Relaxed crystal structures

CaCuZnGe2 (I-4m2), relaxed in r2SCAN:
{"group": "I-4m2", "cell": {"a": 4.133, "c": 10.55}, "sites": [["Ca", "2a", 0, 0, 0], ["Cu", "2c", 0, 0.5, 0.25], ["Zn", "2d", 0, 0.5, 0.75], ["Ge", "4e", 0, 0, 0.3831]]}

Ca2TmCu6Ge6 (Fmmm), relaxed in r2SCAN:
{"group": "Fmmm", "cell": {"a": 5.74, "b": 17.221, "c": 10.246}, "sites": [["Tm", "4a", 0, 0, 0], ["Ca", "8h", 0, 0.3319, 0], ["Cu", "8f", 0.25, 0.25, 0.25], ["Cu", "16k", 0.25, 0.0815, 0.25], ["Ge", "8i", 0, 0, 0.3817], ["Ge", "16m", 0, 0.3353, 0.3795]]}

MgCu2Ge2 (I4/mmm), relaxed in r2SCAN:
{"group": "I4/mmm", "cell": {"a": 3.904, "c": 10.542}, "sites": [["Mg", "2a", 0, 0, 0], ["Cu", "4d", 0, 0.5, 0.25], ["Ge", "4e", 0, 0, 0.3858]]}
